Relaxed surfaces of TaZr2B6 (P6/mmm)

Miller indices refer to the conventional cell with roughly a = 3.1 Å, c = 10.4 Å. A slab's termination, or an adsorbate's site, needn't be the most stable one. Unless it was free, the lattice is the bulk crystal's, which may come from another functional.

A (11-20) slab (42 B, 7 Ta and 14 Zr atoms), relaxed in r2SCAN:
63
Lattice="5.4361 0 0 0 10.3966 0 0 0 24.4156" pbc="T T F"
Zr 0 3.332 7.409
Zr 0 7.064 7.409
B 1.828 1.566 7.537
B 3.608 1.566 7.537
B 1.878 5.198 7.549
B 3.558 5.198 7.549
B 1.828 8.83 7.537
B 3.608 8.83 7.537
Ta 0 0 7.612
Zr 2.718 3.394 8.99
B 0.888 5.198 8.995
B 4.548 5.198 8.995
Zr 2.718 7.003 8.99
Ta 2.718 0 9.056
B 0.905 1.651 9.066
B 4.531 1.651 9.066
B 0.905 8.746 9.066
B 4.531 8.746 9.066
B 1.805 1.654 10.641
B 3.631 1.654 10.641
Zr 0 3.422 10.62
B 1.813 5.198 10.617
B 3.623 5.198 10.617
Zr 0 6.975 10.62
B 1.805 8.743 10.641
B 3.631 8.743 10.641
Ta 0 0 10.653
Ta 2.718 0 12.208
B 0.906 1.658 12.208
B 4.53 1.658 12.208
Zr 2.718 3.412 12.208
B 0.909 5.198 12.208
B 4.527 5.198 12.208
Zr 2.718 6.985 12.208
B 0.906 8.739 12.208
B 4.53 8.739 12.208
Ta 0 0 13.763
B 1.805 1.654 13.774
B 3.631 1.654 13.774
Zr 0 3.422 13.796
B 1.813 5.198 13.798
B 3.623 5.198 13.798
Zr 0 6.975 13.796
B 1.805 8.743 13.774
B 3.631 8.743 13.774
B 0.905 1.651 15.35
B 4.531 1.651 15.35
B 0.905 8.746 15.35
B 4.531 8.746 15.35
Ta 2.718 0 15.36
Zr 2.718 3.394 15.425
B 0.888 5.198 15.421
B 4.548 5.198 15.421
Zr 2.718 7.003 15.425
Ta 0 0 16.803
B 1.828 1.566 16.878
B 3.608 1.566 16.878
B 1.878 5.198 16.867
B 3.558 5.198 16.867
B 1.828 8.83 16.878
B 3.608 8.83 16.878
Zr 0 3.332 17.007
Zr 0 7.064 17.007

A (11-27) slab (60 B, 10 Ta and 20 Zr atoms), relaxed in r2SCAN with the first 36 atoms held:
90
Lattice="5.4361 0 0 2.7181 15.1247 0 0 0 25.5818" pbc="T T F"
B 1.812 1.461 10.736
B 3.624 1.461 10.736
Ta 2.718 3.727 10.848
B 1.812 5.994 10.96
B 3.624 5.994 10.96
Zr 2.718 8.349 11.165
B 3.624 10.72 11.387
B 7.248 10.72 11.387
Zr 2.718 13.091 11.61
B 0.906 0.321 11.815
B 4.53 0.321 11.815
Ta 5.436 2.588 11.927
B 0.906 4.854 12.039
B 4.53 4.854 12.039
Zr 5.436 7.209 12.244
B 4.53 9.58 12.466
B 6.342 9.58 12.466
Zr 5.436 11.951 12.688
B 4.53 14.306 12.894
B 6.342 14.306 12.894
Ta 2.718 1.448 13.005
B 1.812 3.714 13.117
B 3.624 3.714 13.117
Zr 2.718 6.069 13.323
B 1.812 8.44 13.545
B 3.624 8.44 13.545
Zr 2.718 10.811 13.767
B 3.624 13.166 13.972
B 7.248 13.166 13.972
Ta 5.436 0.308 14.084
B 0.906 2.575 14.196
B 4.53 2.575 14.196
Zr 5.436 4.93 14.401
B 4.53 7.301 14.623
B 6.342 7.301 14.623
Zr 5.436 9.672 14.846
B 4.579 4.964 7.688
B 6.294 4.964 7.688
Ta 5.436 7.091 7.813
B 4.607 9.4 7.83
B 6.266 9.399 7.83
Zr 5.436 11.826 7.991
B 4.596 14.204 8.291
B 6.277 14.203 8.291
Zr 2.718 1.396 8.408
B 1.802 3.779 8.539
B 3.634 3.779 8.539
Ta 2.718 6.006 8.732
B 1.826 8.252 8.675
B 3.611 8.252 8.675
Zr 2.718 10.643 8.987
B 3.624 13.011 9.136
B 7.248 13.011 9.136
Zr 5.436 0.254 9.42
B 0.901 2.601 9.574
B 4.535 2.601 9.574
Ta 5.436 4.867 9.869
B 4.53 7.146 9.92
B 6.342 7.146 9.921
Zr 5.436 9.503 10.151
B 4.53 11.864 10.293
B 6.342 11.864 10.293
Zr 5.436 14.235 10.586
B 4.534 12.018 15.018
B 6.339 12.018 15.018
Ta 5.436 14.303 15.097
B 1.812 1.416 15.291
B 3.624 1.416 15.292
Zr 2.718 3.775 15.427
B 1.812 6.158 15.731
B 3.624 6.158 15.731
Zr 2.718 8.532 15.979
Ta 2.718 13.162 16.209
B 3.606 10.922 16.281
B 7.266 10.922 16.28
B 0.897 0.272 16.484
B 4.539 0.271 16.484
Zr 5.436 2.62 16.575
B 0.899 4.983 16.867
B 4.537 4.982 16.866
Zr 5.436 7.401 16.938
Ta 5.436 12.049 17.121
B 4.604 9.796 17.16
B 6.268 9.796 17.161
B 4.577 14.197 17.306
B 6.295 14.196 17.306
Zr 2.718 1.455 17.583
B 1.875 3.78 17.704
B 3.559 3.78 17.705
Zr 2.718 6.005 17.989

A (10-14) slab (72 B, 12 Ta and 24 Zr atoms), relaxed in r2SCAN with the first 42 atoms held:
108
Lattice="3.1385 0 0 0 30.0862 0 0 0 26.271" pbc="T T F"
B 0 13.397 11.215
B 0 28.44 11.215
Zr 0 0.902 11.257
B 0 3.433 11.282
Zr 0 15.945 11.257
B 0 18.476 11.282
Ta 1.569 5.221 11.841
B 1.569 7.663 11.773
Ta 1.569 20.264 11.841
B 1.569 22.707 11.773
B 1.569 2.778 11.909
B 1.569 17.821 11.909
B 0 7.009 12.4
Zr 0 9.54 12.425
B 0 22.052 12.4
Zr 0 24.583 12.425
B 0 12.088 12.467
B 0 27.131 12.467
B 1.569 11.433 13.093
Zr 1.569 13.98 13.136
B 1.569 26.476 13.093
Zr 1.569 29.023 13.136
B 1.569 1.469 13.161
B 1.569 16.512 13.161
Ta 0 3.256 13.719
B 0 5.699 13.652
Ta 0 18.3 13.719
B 0 20.742 13.652
B 0 0.814 13.787
B 0 15.857 13.787
B 1.569 5.044 14.278
Zr 1.569 7.576 14.303
B 1.569 10.123 14.346
B 1.569 20.087 14.278
Zr 1.569 22.619 14.303
B 1.569 25.166 14.346
B 0 9.468 14.972
Zr 0 12.016 15.014
B 0 14.547 15.039
B 0 24.511 14.972
Zr 0 27.059 15.014
B 0 29.59 15.039
Zr 0 5.079 7.552
B 0 7.507 7.637
B 0 22.52 7.737
B 1.569 6.852 7.963
B 1.569 11.638 8.088
B 1.569 26.649 8.096
Ta 1.569 9.206 8.239
B 1.569 21.814 8.182
Ta 1.569 24.172 8.21
B 0 11.002 8.422
B 0 26.009 8.467
Zr 0 13.509 8.685
Zr 0 28.522 8.678
B 0 1.007 8.824
B 0 16.109 8.823
B 1.569 0.359 9.214
B 1.569 15.433 9.217
Zr 1.569 2.88 9.361
B 1.569 5.446 9.384
Zr 1.569 17.933 9.373
B 1.569 20.477 9.358
B 0 9.659 9.937
B 0 19.815 9.941
B 0 24.685 9.918
B 0 4.763 9.986
Ta 0 7.219 10
Ta 0 22.236 10.027
B 1.569 8.994 10.534
B 1.569 24.026 10.524
Zr 1.569 11.518 10.572
B 1.569 14.058 10.566
Zr 1.569 26.548 10.578
B 1.569 29.092 10.561
Ta 1.569 1.277 15.577
B 1.569 3.701 15.567
B 1.569 13.886 15.642
Ta 1.569 16.333 15.569
B 1.569 18.754 15.57
B 1.569 28.922 15.637
Zr 0 20.639 16.133
B 0 3.034 16.185
Zr 0 5.567 16.152
B 0 18.097 16.197
B 0 8.143 16.27
B 0 23.178 16.296
B 1.569 7.464 16.86
Zr 1.569 10.054 16.93
B 1.569 22.51 16.877
Zr 1.569 25.061 16.899
B 1.569 12.585 17.12
B 1.569 27.58 17.139
Ta 0 14.384 17.343
Ta 0 29.39 17.34
B 0 11.972 17.482
B 0 26.943 17.477
B 0 16.745 17.604
B 0 1.654 17.669
B 1.569 0.983 17.948
B 1.569 16.062 17.933
Zr 1.569 3.534 18.048
B 1.569 21.113 18.022
Zr 1.569 18.657 18.101
B 1.569 6.056 18.158
B 0 20.457 18.49
B 0 5.422 18.586
Zr 0 7.839 18.702

A (11-25) slab (54 B, 9 Ta and 18 Zr atoms), relaxed in r2SCAN with the first 30 atoms held:
81
Lattice="5.4361 0 0 2.7181 13.0251 0 0 0 26.0996" pbc="T T F"
Zr 5.436 3.688 11.084
B 0.906 1.313 11.258
B 4.53 1.313 11.258
Zr 2.718 11.963 11.431
B 3.624 9.607 11.619
B 7.248 9.607 11.619
Ta 2.718 7.353 11.884
B 1.812 5.099 12.149
B 3.624 5.099 12.149
Zr 2.718 2.743 12.337
B 1.812 0.368 12.51
B 3.624 0.368 12.51
Zr 5.436 11.018 12.684
B 4.53 8.662 12.872
B 6.342 8.662 12.872
Ta 5.436 6.408 13.137
B 0.906 4.154 13.402
B 4.53 4.154 13.402
Zr 5.436 1.798 13.589
B 3.624 12.448 13.763
B 7.248 12.448 13.763
Zr 2.718 10.073 13.936
B 1.812 7.716 14.124
B 3.624 7.716 14.124
Ta 2.718 5.463 14.389
B 1.812 3.209 14.654
B 3.624 3.209 14.654
Zr 2.718 0.852 14.842
B 4.53 11.502 15.015
B 6.342 11.502 15.015
Zr 2.718 1.761 7.713
B 1.937 4.05 7.654
B 3.499 4.05 7.654
B 4.601 12.429 7.97
B 6.272 12.429 7.97
Ta 5.436 10.191 8.339
B 4.576 8.037 8.507
B 6.296 8.037 8.507
B 0.881 3.179 8.643
B 4.555 3.179 8.643
Zr 5.436 5.644 8.55
Zr 5.436 0.806 8.917
B 3.609 11.44 8.989
B 7.263 11.44 8.989
Ta 2.718 9.248 9.424
B 1.815 7.016 9.541
B 3.621 7.016 9.541
Zr 2.718 4.678 9.836
B 1.815 2.254 9.991
B 3.621 2.254 9.991
Zr 5.436 12.925 10.248
B 4.533 10.562 10.406
B 6.34 10.562 10.406
Ta 5.436 8.301 10.706
B 4.529 6.05 10.862
B 6.343 6.05 10.862
Zr 5.436 9.121 15.211
B 4.528 6.762 15.404
B 6.344 6.762 15.404
Ta 5.436 4.511 15.583
B 0.904 2.242 15.872
B 4.532 2.242 15.872
Zr 2.718 12.89 16.028
B 3.622 10.544 16.281
B 7.25 10.544 16.281
Zr 2.718 8.17 16.48
B 1.82 5.819 16.773
B 3.616 5.819 16.773
Ta 2.718 3.558 16.856
B 1.826 1.345 17.286
B 3.61 1.345 17.286
Zr 5.436 11.953 17.373
B 4.556 9.601 17.508
B 6.316 9.601 17.508
Zr 5.436 7.161 17.665
B 4.578 4.767 17.779
B 6.294 4.767 17.779
Ta 5.436 2.597 17.935
B 0.834 0.331 18.306
B 4.602 0.331 18.306
Zr 2.718 11.001 18.507

A (10-14) slab (36 B, 6 Ta and 12 Zr atoms), relaxed in r2SCAN with the first 21 atoms held:
54
Lattice="3.1385 0 0 0 15.0431 0 0 0 26.2288" pbc="T T F"
B 0 13.397 11.215
Zr 0 0.902 11.257
B 0 3.433 11.282
Ta 1.569 5.221 11.841
B 1.569 7.663 11.773
B 1.569 2.778 11.909
B 0 7.009 12.4
Zr 0 9.54 12.425
B 0 12.088 12.467
B 1.569 11.433 13.093
Zr 1.569 13.98 13.136
B 1.569 1.469 13.161
Ta 0 3.256 13.719
B 0 5.699 13.652
B 0 0.814 13.787
B 1.569 5.044 14.278
Zr 1.569 7.576 14.303
B 1.569 10.123 14.346
B 0 9.468 14.972
Zr 0 12.016 15.014
B 0 14.547 15.039
Zr 0 5.076 7.553
B 0 7.5 7.633
B 1.569 6.847 7.962
B 1.569 11.629 8.09
Ta 1.569 9.2 8.236
B 0 10.991 8.43
Zr 0 13.499 8.677
B 0 1.011 8.829
B 1.569 0.364 9.218
Zr 1.569 2.881 9.362
B 1.569 5.448 9.385
B 0 9.656 9.932
B 0 4.762 9.986
Ta 0 7.215 9.996
B 1.569 8.99 10.532
Zr 1.569 11.513 10.575
B 1.569 14.051 10.563
Ta 1.569 1.281 15.573
B 1.569 3.703 15.571
B 1.569 13.876 15.637
Zr 0 5.589 16.13
B 0 3.044 16.2
B 0 8.133 16.299
B 1.569 7.459 16.873
Zr 1.569 10.021 16.901
B 1.569 12.542 17.126
Ta 0 14.357 17.34
B 0 11.903 17.48
B 0 1.679 17.61
B 1.569 0.992 17.934
B 1.569 6.061 18.022
Zr 1.569 3.601 18.099
B 0 5.404 18.486

A (21-33) slab (66 B, 11 Ta and 22 Zr atoms), relaxed in r2SCAN:
99
Lattice="8.3038 0 0 0.5931 10.8438 0 0 0 25.231" pbc="T T F"
B 1.874 1.4 7.682
Zr 8.333 3.337 7.687
B 4.858 5.154 7.737
Zr 2.964 7.123 7.727
B 7.745 9.026 7.671
B 3.527 1.229 7.83
B 6.467 5.021 7.872
B 1.136 8.842 7.929
Ta 5.968 10.565 7.867
B 7.104 1.201 8.498
B 1.765 4.959 8.502
Zr 5.314 2.942 8.582
Zr 8.284 6.733 8.613
B 4.734 8.674 8.58
B 0.562 1.063 8.686
B 3.518 4.82 8.697
Ta 2.948 10.258 8.742
B 6.51 8.501 8.79
B 4.157 0.886 9.492
B 7.128 4.582 9.457
B 1.765 8.288 9.517
Zr 2.395 2.735 9.593
Zr 5.36 6.464 9.626
Ta 8.314 9.998 9.687
B 5.945 0.822 9.822
B 0.6 4.518 9.784
B 3.557 8.206 9.845
B 1.197 0.606 10.474
B 4.165 4.302 10.45
B 7.118 8.014 10.495
Zr 7.724 2.405 10.622
Zr 2.378 6.12 10.635
Ta 5.348 9.687 10.67
B 2.965 0.502 10.786
B 5.931 4.19 10.776
B 0.588 7.888 10.809
B 6.524 0.331 11.47
B 1.187 4.021 11.459
B 4.15 7.717 11.493
Zr 4.736 2.114 11.623
Zr 7.698 5.819 11.628
Ta 2.364 9.378 11.644
B 8.31 0.217 11.776
B 2.967 3.907 11.765
B 5.935 7.612 11.795
B 3.561 0.026 12.442
B 6.522 3.714 12.45
B 1.181 7.404 12.465
Zr 1.781 1.818 12.615
Zr 4.744 5.522 12.616
Ta 7.711 9.092 12.616
B 8.306 3.626 12.781
B 2.963 7.314 12.789
B 5.936 10.78 12.766
B 1.182 10.572 13.436
B 3.558 3.433 13.466
B 6.518 7.123 13.455
Zr 7.13 1.521 13.603
Zr 1.788 5.226 13.608
Ta 4.753 8.806 13.587
B 2.968 10.466 13.738
B 5.338 3.319 13.772
B 8.304 7.009 13.761
B 3.559 6.838 14.445
B 6.529 10.296 14.422
B 0.594 3.15 14.455
Zr 4.146 1.22 14.596
Zr 7.104 4.935 14.609
Ta 1.769 8.497 14.561
B 8.303 10.17 14.736
B 2.359 3.038 14.781
B 5.327 6.734 14.757
B 5.925 2.822 15.447
B 0.579 6.518 15.409
B 3.561 9.978 15.386
Ta 7.108 8.186 15.544
Zr 1.164 0.876 15.605
Zr 4.13 4.605 15.638
B 2.367 6.454 15.739
B 5.353 9.896 15.714
B 7.7 2.758 15.774
B 0.607 9.682 16.441
B 3.006 2.52 16.534
B 5.962 6.277 16.545
Ta 4.17 7.926 16.489
Zr 6.544 0.607 16.618
Zr 1.211 4.398 16.649
B 4.76 2.381 16.729
B 7.724 6.139 16.733
B 2.384 9.51 16.651
B 5.981 9.342 17.302
B 8.362 2.319 17.359
B 2.997 6.111 17.401
Ta 1.149 7.619 17.364
Zr 3.56 0.217 17.504
B 1.667 2.186 17.494
Zr 6.495 4.003 17.544
B 4.651 5.94 17.549
B 7.676 9.157 17.56

A (10-15) slab (42 B, 7 Ta and 14 Zr atoms), relaxed in r2SCAN:
63
Lattice="3.1385 0 0 1.5693 17.1109 0 0 0 26.412" pbc="T T F"
Zr 3.139 12.951 7.677
B 1.569 4.672 7.778
B 3.139 3.933 8.136
B 3.139 15.339 8.089
Ta 3.139 6.254 8.425
B 1.569 14.651 8.438
B 3.139 8.669 8.53
Zr 3.139 0.006 8.842
B 1.569 8.023 8.85
B 3.139 2.501 9.15
Zr 1.569 10.524 9.21
B 1.569 13.108 9.547
B 1.569 1.784 9.642
Ta 1.569 4.158 10.037
B 3.139 12.363 10.05
B 1.569 6.585 10.186
Zr 3.139 14.915 10.493
B 3.139 5.868 10.728
B 1.569 0.328 10.764
Zr 3.139 8.371 10.978
B 3.139 10.906 11.189
B 1.569 16.7 11.306
Ta 3.139 2.002 11.59
B 1.569 10.186 11.743
B 3.139 4.43 11.861
Zr 1.569 12.714 12.058
B 1.569 3.703 12.383
B 1.569 15.255 12.426
Zr 1.569 6.216 12.685
B 1.569 8.756 12.926
B 3.139 14.522 12.954
Ta 3.139 16.952 13.206
B 1.569 2.27 13.458
B 3.139 8.036 13.486
Zr 3.139 10.576 13.727
B 3.139 1.538 13.986
B 3.139 13.089 14.029
Zr 3.139 4.078 14.354
B 1.569 12.362 14.551
B 3.139 6.606 14.669
Ta 1.569 14.79 14.822
B 3.139 0.092 15.106
B 1.569 5.886 15.223
Zr 1.569 8.421 15.434
B 3.139 16.464 15.648
B 1.569 10.924 15.684
Zr 1.569 1.877 15.919
B 3.139 10.207 16.226
B 1.569 4.43 16.362
Ta 3.139 12.634 16.375
B 3.139 15.008 16.77
B 3.139 3.684 16.865
Zr 3.139 6.268 17.202
B 1.569 14.291 17.262
B 3.139 8.769 17.562
Zr 1.569 16.786 17.57
B 1.569 8.123 17.882
B 3.139 2.141 17.974
Ta 1.569 10.538 17.987
B 1.569 1.453 18.323
B 1.569 12.859 18.276
B 3.139 12.12 18.634
Zr 1.569 3.841 18.735

A (11-21) slab (42 B, 7 Ta and 14 Zr atoms), relaxed in r2SCAN with the first 24 atoms held:
63
Lattice="5.4361 0 0 2.7181 10.5144 0 0 0 25.6172" pbc="T T F"
B 1.812 1.153 10.848
B 3.624 1.153 10.848
Zr 5.436 2.901 11.112
B 1.812 4.672 11.379
B 3.624 4.672 11.379
Zr 5.436 6.443 11.647
B 3.624 8.191 11.91
B 7.248 8.191 11.91
Ta 5.436 9.812 12.155
B 0.906 0.918 12.4
B 4.53 0.918 12.4
Zr 2.718 2.666 12.664
B 4.53 4.437 12.931
B 6.342 4.437 12.931
Zr 2.718 6.209 13.198
B 4.53 7.957 13.462
B 6.342 7.957 13.462
Ta 2.718 9.578 13.707
B 1.812 0.684 13.951
B 3.624 0.684 13.951
Zr 5.436 2.432 14.215
B 1.812 4.203 14.483
B 3.624 4.203 14.483
Zr 5.436 5.974 14.75
Ta 5.436 0.077 7.718
B 1.82 1.476 7.775
B 3.616 1.476 7.775
Zr 5.436 3.388 7.944
B 1.846 5.132 8.312
B 3.59 5.132 8.312
Zr 5.436 6.848 8.463
B 3.602 8.745 8.834
B 7.27 8.745 8.834
Ta 5.436 10.272 9.103
B 0.899 1.432 9.319
B 4.537 1.432 9.319
Zr 2.718 3.135 9.473
B 4.541 4.902 9.796
B 6.331 4.902 9.796
Zr 2.718 6.68 10.018
B 4.533 8.391 10.318
B 6.339 8.391 10.318
Ta 2.718 10.047 10.639
B 3.622 7.729 15.029
B 7.25 7.729 15.029
Ta 5.436 9.349 15.262
B 0.909 0.474 15.508
B 4.527 0.474 15.508
Zr 2.718 2.178 15.832
B 4.545 3.949 16.059
B 6.327 3.949 16.059
Zr 2.718 5.68 16.344
B 4.565 7.52 16.652
B 6.307 7.52 16.652
Ta 2.718 9.138 16.764
B 1.841 0.154 16.996
B 3.596 0.154 16.996
Zr 5.436 1.925 17.394
B 1.849 3.72 17.54
B 3.587 3.72 17.54
Zr 5.436 5.387 17.886
B 1.937 7.319 17.933
B 3.499 7.319 17.933
